Relaxed structures: amorphous Zn72W17Al11 oxide

A learned potential made each cell by melting and quenching, and DFT then relaxed it at 0 K.

A cell of the glass, with its volume free (Al4O57W7Zn30), relaxed in r2SCAN+rVV10:
98
Lattice="10.6215 0 0 0 10.6215 0 0 0 10.6215" pbc="T T T"
Zn 6.269 9.356 0.223
O 9.195 1.916 0.456
O 3.259 2.561 0.814
O 4.379 5.596 0.826
O 7.433 0.046 0.94
O 7.154 5.265 0.908
O 6.084 7.713 1.123
Zn 5.116 2.954 1.246
O 10.426 6.32 1.197
O 0.969 3.431 1.272
Zn 9.029 4.825 1.346
Zn 2.213 5.073 1.291
Zn 9.457 0.257 1.597
W 5.8 6.115 1.857
O 0.6 0.895 2.049
O 9.749 8.869 2.063
W 1.916 2.215 2.367
W 0.135 7.478 2.53
O 1.791 8.232 2.463
O 2.932 0.574 2.649
O 5.476 1.689 2.748
Zn 6.905 0.395 2.813
O 5.59 4.265 2.85
O 1.808 5.797 3.028
Zn 1.401 10.053 3.003
O 8.895 4.444 3.254
O 7.481 6.62 3.286
O 8.691 0.868 3.418
O 3.184 3.076 3.449
O 4.85 6.832 3.355
Zn 9.409 2.617 3.496
O 0.694 2.696 3.794
Zn 2.989 7.143 3.929
Zn 4.184 10.577 3.922
O 6.014 9.771 4
O 10.139 6.778 4.082
W 5.335 2.949 4.22
Zn 6.293 7.898 4.201
Zn 1.528 4.402 4.273
O 0.297 9.661 4.585
W 8.433 5.719 4.693
O 7.013 2.74 4.811
O 3.067 9.142 4.851
Zn 9.297 10.583 5.01
O 4.78 1.36 5.25
O 4.65 4.025 5.521
O 6.901 5.29 5.451
Al 1.623 9.757 5.723
O 9.398 4.527 5.85
O 2.995 6.68 5.886
Zn 6.2 10.449 5.868
O 8.542 7.161 5.991
O 1.937 0.781 6.137
O 1.578 3.923 6.094
O 6.107 7.815 6.175
Zn 4.194 8.206 6.263
Zn 8.169 3.063 6.398
O 9.441 1.585 6.48
Zn 3.18 4.85 6.496
O 7.986 9.983 6.458
Zn 0.764 2.136 6.646
Zn 3.643 1.056 6.932
Zn 10.146 7.687 6.855
Zn 5.801 4.842 7.076
O 1.028 8.828 7.115
O 4.784 10.022 7.09
Zn 0.154 4.521 7.318
Zn 2.142 7.181 7.639
Al 8.698 0.446 7.674
W 7.269 7.738 7.682
O 7.012 3.517 7.846
O 0.457 6.285 7.867
O 4.169 4.76 8.185
O 6.904 6.117 8.35
O 8.871 8.088 8.367
O 2.733 10.005 8.44
O 0.839 3.022 8.496
O 3.838 7.665 8.482
O 10.112 10.549 8.543
O 3.893 1.98 8.633
Zn 5.776 2.24 8.642
Al 4.433 9.343 8.711
O 7.472 0.967 8.791
O 6.283 8.75 8.829
Zn 2.704 3.55 9.081
W 1.057 9.8 9.117
Zn 7.541 4.465 9.577
Zn 3.877 6.097 9.587
Zn 0.247 6.098 9.809
O 0.862 8.23 9.911
O 9.433 4.644 10.031
O 2.093 5.288 10.024
Zn 10.546 2.921 10.191
O 4.63 10.136 10.264
O 1.445 0.364 10.386
Zn 3.399 0.935 10.387
Al 7.644 1.449 10.479
O 6.447 2.766 10.493

A cell of the glass, with its volume free (Al4O56W7Zn29), relaxed in r2SCAN+rVV10:
96
Lattice="10.5868 0 0 0 10.5868 0 0 0 10.5868" pbc="T T T"
Zn 9.593 2.892 0.146
Zn 7.734 6.145 0.077
W 10.137 8.222 0.225
Zn 7.157 9.417 0.181
O 0.11 4.449 0.366
O 3.483 8.617 0.423
O 3.222 1.009 0.568
Zn 5.304 1.455 0.619
O 3.866 5.753 0.641
O 0.827 9.511 0.602
Al 2.054 2.391 0.722
O 0.515 1.567 0.868
Zn 5.024 7.39 0.86
O 8.086 2.157 1.042
Zn 2.416 7.014 1.08
Al 3.372 10.057 1.465
Zn 7.156 3.608 1.737
O 6.926 5.473 1.654
Zn 4.102 4.223 1.9
O 9.702 7.765 1.886
O 5.366 2.757 1.97
O 2.312 3.541 2.002
Zn 0.836 4.855 2.09
O 7.551 9.533 2.074
Zn 0.718 0.28 2.298
Zn 8.174 0.827 2.325
O 4.937 10.233 2.252
O 1.738 6.549 2.798
O 5.602 7.73 2.755
O 2.27 9.89 2.82
O 9.718 4.757 3.113
Al 6.133 6.092 3.087
O 9.71 0.239 3.353
O 4.759 5.1 3.527
Zn 9.261 8.87 3.516
W 6.146 9.542 3.516
O 6.774 0.693 3.843
Zn 5.683 2.311 3.862
O 7.39 3.364 3.914
Zn 1.906 8.365 3.901
Zn 3.1 5.828 3.97
O 1.33 1.811 4.34
O 7.279 5.906 4.394
W 8.684 4.537 4.511
O 7.633 8.723 4.519
Zn 9.965 1.37 4.856
O 0.26 8.752 4.917
O 4.137 1.958 4.955
O 5.157 9.434 5.015
O 3.126 7.519 5.149
O 9.636 3.172 5.44
W 2.549 1.448 5.559
O 2.053 5.166 5.632
O 9.361 5.746 5.764
O 2.344 10.257 5.926
Zn 6.397 5.886 6.08
Zn 0.36 4.582 6.182
O 4.571 5.752 6.45
Zn 7.648 8.727 6.422
O 10.133 0.295 6.492
Zn 4.091 9.451 6.594
W 2.945 6.418 6.737
W 0.386 9.191 6.735
O 7.092 4.25 6.94
O 2.065 2.38 7.016
O 1.481 7.683 7.078
O 7.19 7.087 7.343
O 9.522 8.362 7.315
O 7.288 10.204 7.521
O 4.417 0.504 7.714
Zn 9.013 6.307 7.726
Zn 8.713 0.906 7.826
O 3.948 7.975 7.894
O 10.392 4.727 7.993
O 7.003 2.009 8.277
O 2.528 5.594 8.349
Al 6.055 0.5 8.37
Zn 0.71 3.024 8.417
O 1.206 9.847 8.407
W 6.587 3.814 8.616
Zn 5.679 7.281 8.553
Zn 3.493 1.721 8.84
O 5.493 5.293 8.88
O 9.929 1.808 8.988
Zn 2.546 8.599 9.217
O 5.011 2.946 9.469
Zn 0.686 5.532 9.496
O 2.285 3.012 9.641
Zn 3.716 4.621 9.618
O 7.892 4.304 9.741
Zn 0.297 0.344 9.832
O 9.303 6.855 9.751
O 5.953 0.11 10.064
O 1.179 7.303 10.143
O 9.065 9.543 10.151
O 6.497 7.645 10.265

A cell of the glass, with its volume free (Al6O60W7Zn30), relaxed in r2SCAN+rVV10:
103
Lattice="10.7457 0 0 0 10.7457 0 0 0 10.7457" pbc="T T T"
Zn 0.7 0.776 0.081
Zn 2.162 8.822 0.092
O 3.333 4.181 0.279
W 5.665 0.09 0.441
W 3.981 5.978 0.434
O 4.324 1.569 0.606
O 6.863 1.494 0.708
O 7.689 6.455 0.748
O 7.062 9.648 0.795
O 2.558 6.981 0.873
Zn 8.805 1.502 0.958
O 10.031 5.341 1.14
Zn 5.656 3.042 1.173
O 1.634 10.208 1.241
O 4.488 9.912 1.56
O 0.94 2.125 1.822
Zn 2.858 0.721 1.941
Zn 2.475 3.428 1.896
O 4.724 5.689 2.035
W 8.871 6.68 2.138
O 10.379 7.735 2.116
O 9.703 0.007 2.207
Zn 10.582 3.976 2.405
O 9.203 2.595 2.524
Zn 7.992 9.92 2.551
O 1.6 4.898 2.765
Zn 1.362 6.81 2.786
Zn 0.439 9.482 2.876
O 7.772 7.982 2.985
O 5.937 3.124 3.051
Al 10.437 1.353 3.174
O 3.437 2.118 3.175
Zn 3.934 8.931 3.168
O 8.781 5.517 3.445
O 2.117 8.462 3.54
O 7.06 0.575 3.643
Zn 7.684 2.547 3.713
Zn 4.894 4.584 3.718
Zn 5.23 1.335 3.911
O 1.1 0.436 4.01
Zn 1.946 2.274 4.367
O 0.284 3.234 4.495
Zn 6.759 7.368 4.522
O 4.407 10.37 4.536
O 4.772 7.859 4.619
O 0.608 6.624 4.732
O 9.743 9.13 4.691
Zn 1.42 4.895 4.802
O 9.518 1.155 4.884
O 6.031 5.502 5.032
O 3.449 4.682 5.113
Zn 8.186 10.416 5.072
Zn 2.733 0.061 5.294
O 8.277 3.552 5.362
Zn 9.72 7.331 5.419
Zn 1.702 7.98 5.531
Al 9.783 2.728 5.666
O 6.897 9.159 5.746
Zn 0.029 10.415 5.722
Zn 4.347 6.364 5.835
Al 5.122 9.201 5.816
Al 7.426 4.942 5.924
O 5.432 2.112 5.989
O 2.49 1.805 6.196
O 8.1 6.569 6.153
Zn 3.816 3.219 6.308
O 1.759 9.67 6.488
O 0.811 4.84 6.802
O 2.655 6.773 6.955
O 4.667 10.454 7.071
O 5.136 7.838 7.243
O 10.256 2.453 7.305
Zn 7.22 7.977 7.306
O 10.535 7.654 7.369
W 5.67 1.151 7.542
O 9.828 10.252 7.489
O 7.428 1.001 7.617
O 6.835 4.283 7.554
Zn 1.31 2.166 7.719
W 1.991 5.377 7.992
O 2.852 3.752 8.057
Zn 2.221 10.194 8.316
Zn 9.236 1.191 8.366
W 9.943 8.745 8.629
O 5.012 2.324 8.69
Al 4.3 7.633 8.789
O 8.046 8.909 8.835
O 6.913 6.6 8.89
O 3.645 5.992 9.141
W 7.167 4.901 9.206
O 2.032 1.219 9.251
O 3.196 8.859 9.251
O 8.918 4.616 9.482
O 0.956 5.501 9.466
O 5.536 10.581 9.453
O 0.587 9.48 9.56
Zn 3.403 2.531 9.808
O 9.75 7.374 9.94
O 9.767 1.322 10.141
Al 10.133 5.718 10.212
Zn 7.199 8.024 10.448
O 6.009 4.338 10.464
O 5.094 7.348 10.494

A cell of the glass, with its volume free (Al4O57W7Zn30), relaxed in r2SCAN+rVV10:
98
Lattice="10.6242 0 0 0 10.6242 0 0 0 10.6242" pbc="T T T"
Al 6.191 2.228 0.115
W 7.162 5.409 0.053
O 8.637 4.419 0.18
O 7.676 1.45 0.427
O 8.075 7.035 0.366
O 6.072 3.938 0.597
Zn 3.097 2.532 0.782
O 1.861 9.136 0.802
O 0.92 4.523 0.888
Zn 4.348 5.194 1.03
W 0.188 8.642 0.991
Zn 3.709 10.44 1.024
O 4.884 1.543 1.059
Zn 9.865 3.279 1.156
O 5.886 6.348 1.183
O 2.629 6.429 1.213
Zn 6.638 8.287 1.212
Zn 0.534 0.928 1.609
O 4.836 9.04 1.75
O 2.395 1.039 1.92
O 3.546 3.818 2.111
Zn 8.038 0.814 2.162
O 10.577 7.252 2.176
O 10.336 9.829 2.305
Zn 3.52 7.764 2.392
O 9.663 1.825 2.531
O 7.509 9.514 2.501
Zn 2 4.833 2.652
Zn 5.267 2.677 2.845
O 9.53 4.729 3.118
Zn 9.057 6.584 3.15
Zn 5.735 10.151 3.188
O 6.386 4.291 3.323
O 6.609 1.33 3.42
Zn 2.68 2.024 3.621
O 1.044 3.142 3.696
O 7.269 7.007 3.667
O 2.349 8.593 3.692
O 4.408 6.397 3.773
Zn 8.823 9.337 3.884
Zn 0.902 7.498 4.045
Zn 10.489 1.188 4.205
W 6.041 5.798 4.156
O 1.327 5.621 4.265
O 4.238 2.639 4.516
O 4.407 10.309 4.537
W 10.387 4.188 4.65
O 9.714 7.856 4.712
O 1.67 0.622 4.827
Al 2.773 9.822 4.819
Zn 7.711 1.732 4.926
O 9.03 0.193 5.096
O 9.337 2.819 5.174
Zn 4.968 1.041 5.737
O 9.619 5.484 5.762
O 6.233 5.387 5.92
Zn 4.826 3.587 6.112
Zn 2.107 5.457 6.109
Zn 1.828 1.904 6.348
O 6.444 2.32 6.297
O 1.013 3.782 6.259
Al 9.879 7.247 6.406
O 2.746 9.153 6.497
O 1.03 6.976 6.641
Zn 9.658 0.116 6.962
O 3.634 1.937 7.008
O 3.679 4.852 7.057
O 5.85 10.281 7.139
Zn 7.785 5.332 7.29
O 10.426 8.913 7.275
O 0.326 1.535 7.517
O 8.616 7.043 7.632
Zn 10.273 3.406 7.728
W 1.626 8.521 7.765
Al 7.309 2.212 7.852
O 8.39 3.616 7.886
O 5.001 7.735 8.018
O 8.279 0.777 8.122
Zn 2.757 3.715 8.367
Zn 4.505 5.969 8.438
W 5.545 9.318 8.576
Zn 4.224 1.373 8.723
O 0.993 4.698 8.889
O 2.389 7.263 8.854
O 1.6 9.924 8.858
O 5.955 2.212 9.007
O 6.516 5.551 8.994
Zn 1.124 1.13 9.236
Zn 8.695 7.955 9.286
O 2.697 2.23 9.593
O 4.293 10.181 9.571
O 6.958 9.063 9.654
O 3.432 5.076 9.838
Zn 8.951 0.633 9.901
W 1.584 5.738 10.29
O 0.305 7.058 10.278
O 9.68 9.355 10.316
O 10.501 1.675 10.566

A cell of the glass, with its volume free (Al4O56W7Zn29), relaxed in r2SCAN+rVV10:
96
Lattice="10.5992 0 0 0 10.5992 0 0 0 10.5992" pbc="T T T"
Zn 8.559 4.357 0.044
O 9.072 9.411 0.148
Zn 0.95 2.927 0.313
O 7.817 6.238 0.649
O 0.895 9.737 0.564
Al 1.392 8.046 0.654
O 6.267 1.042 0.781
O 2.509 5.059 0.924
Zn 2.474 0.235 1.021
Al 6.36 2.747 1.064
O 9.916 3.491 1.167
O 2.295 2.069 1.331
O 10.569 7.269 1.28
O 2.756 7.589 1.641
Zn 7.146 10.057 1.61
O 4.951 3.352 1.922
Zn 9.906 9.584 2.008
O 9.141 0.913 2.258
O 7.578 3.183 2.26
Al 3.362 2.803 2.448
W 2.893 5.951 2.5
Zn 7.768 6.793 2.55
Zn 10.447 6.015 2.633
O 8.038 8.781 2.736
O 5.415 10.049 2.748
W 9.36 2.61 2.872
O 2.599 10.077 2.864
O 4.59 6.123 2.967
O 2.637 4.163 3.339
Zn 6.08 4.039 3.42
O 10.078 4.425 3.489
O 3.673 1.597 3.696
O 0.45 2.054 3.664
O 1.615 6.442 3.742
O 6.968 5.654 3.885
O 10.385 9.372 3.901
W 4.136 10.248 3.906
Zn 1.06 0.268 3.967
O 9.305 6.962 4.049
O 8.577 2.732 4.542
Zn 1.079 3.743 4.61
Zn 5.483 6.943 4.558
O 4.1 8.529 4.606
W 8.445 8.915 4.732
Zn 8.713 5.186 4.822
Zn 0.431 7.71 4.838
O 8.029 0.013 5.041
O 6.891 8.147 5.137
O 5.781 3.171 5.175
O 5.097 0.417 5.418
Zn 7.096 1.68 5.383
Zn 4.033 2.365 5.395
O 2.164 10.409 5.5
O 2.636 3.729 6.055
O 10.428 4.476 6.104
Zn 2.852 8.726 6.132
Zn 2.802 5.767 6.177
O 4.777 6.026 6.178
O 9.374 8.356 6.211
O 1.601 7.283 6.336
Zn 6.126 4.587 6.46
O 7.998 5.049 6.709
Zn 1.393 0.686 7.012
O 0.019 2.04 7.168
O 7.823 2.459 7.161
W 9.447 3.41 7.231
Zn 4.618 0.113 7.269
O 3.211 1.582 7.267
Zn 8.515 6.822 7.374
Zn 5.193 7.233 7.628
O 4.081 8.893 7.601
W 3.156 3.38 7.946
O 4.956 3.536 8.08
O 2.642 5.17 8.097
Zn 0.825 7.682 8.052
O 6.974 7.643 8.236
O 0.88 9.858 8.352
O 8.804 10.55 8.416
O 5.935 0.523 8.636
Zn 6.622 2.365 8.683
O 9.789 7.134 8.737
Zn 7.264 9.472 8.65
O 9.588 4.034 8.877
O 2.291 2.947 9.414
Zn 3.597 8.583 9.485
O 4.642 6.847 9.553
W 10.176 10.39 9.555
O 1.938 7.542 9.673
Zn 3.031 5.852 9.868
O 10.486 1.434 10.028
O 6.918 3.469 10.178
Zn 6.392 7.136 10.235
O 3.745 10.276 10.327
Al 5.429 10.596 10.276
Zn 9.209 7.369 10.477
O 6.374 9.124 10.534

A cell of the glass, with its volume free (Al4O56W7Zn29), relaxed in r2SCAN+rVV10:
96
Lattice="10.6997 0 0 0 10.6997 0 0 0 10.6997" pbc="T T T"
O 4.528 7.397 0.225
O 5.824 4.118 0.253
O 5.39 10.382 0.417
Zn 1.205 2.377 0.603
O 10.37 1.223 0.839
W 3.85 0.38 0.974
O 7.556 2.075 1.194
O 10.601 8.117 1.21
O 3.1 5.222 1.306
Zn 8.898 6.991 1.254
O 7.105 7.526 1.35
O 4.487 2.099 1.636
Al 3.639 6.826 1.637
Zn 0.144 4.385 1.933
W 9.041 1.331 2.023
Zn 6.163 3.232 1.976
O 8.455 10.339 2.011
O 2.312 7.888 2.102
Zn 3.309 3.599 2.333
O 1.456 3.04 2.499
O 3.404 10.415 2.543
O 9.378 3.236 2.644
O 10.127 6.056 2.557
Zn 6.375 6.352 2.775
W 0.703 7.539 2.857
Zn 7.444 8.986 2.88
O 4.554 6.986 3.146
O 6.764 4.515 3.285
Zn 4.333 8.996 3.574
O 0.203 8.976 3.668
O 9.669 1.063 3.82
O 7.841 7.205 3.772
O 6.002 9.818 3.774
Zn 8.666 4.696 3.879
Zn 0.25 2.564 4.121
O 4.069 4.041 4.072
O 1.586 6.435 4.152
Zn 3.471 5.933 4.563
O 10.412 4.423 4.885
Zn 10.064 10.265 4.971
Zn 2.913 2.945 5.065
Zn 5.823 4.45 5.054
O 3.365 8.82 5.228
O 8.411 9.234 5.211
O 10.041 6.995 5.349
O 1.484 1.793 5.364
Zn 6.401 9.982 5.595
O 7.793 5.521 5.677
W 8.187 7.444 5.656
O 2.135 4.694 6.045
W 0.548 5.646 5.976
O 0.871 9.686 6.04
O 6.368 7.926 6.142
O 4.632 5.785 6.193
O 6.331 3.253 6.456
W 2.316 8.853 6.651
O 9.329 2.774 6.753
O 1.551 7.204 6.819
O 3.738 2.494 6.945
O 5.977 0.381 7.014
Zn 2.142 1.328 7.085
Zn 7.906 4.154 7.067
O 9.293 10.674 7.117
Al 5.415 2.017 7.249
Al 5.214 7.13 7.207
Zn 3.631 4.501 7.332
O 8.664 7.517 7.469
O 10.573 5.212 7.554
O 3.856 8.084 7.815
W 9.628 1.509 7.933
O 2.584 10.294 7.865
O 0.663 1.552 8.544
Zn 8.94 9.183 8.461
O 6.028 6.535 8.639
Zn 7.881 6.457 8.925
Zn 6.413 0.208 8.981
O 5.672 2.021 9.043
O 8.176 4.44 8.961
O 8.439 1.591 9.243
O 3.6 4.57 9.217
O 7.261 9.306 9.337
O 10.667 9.282 9.293
Zn 10.02 4.81 9.404
Zn 1.387 10.575 9.491
Zn 3.241 8.212 9.645
O 1.695 7.063 9.91
Zn 7.205 3.07 9.997
Zn 4.301 2.957 10.123
Zn 5.112 5.644 10.059
O 9.477 6.662 10.071
Al 0.165 7.81 10.189
Zn 2.116 5.234 10.271
O 2.804 1.657 10.541
O 0.541 4.137 10.678
Zn 6.195 8.486 10.658
O 2.778 9.875 10.658
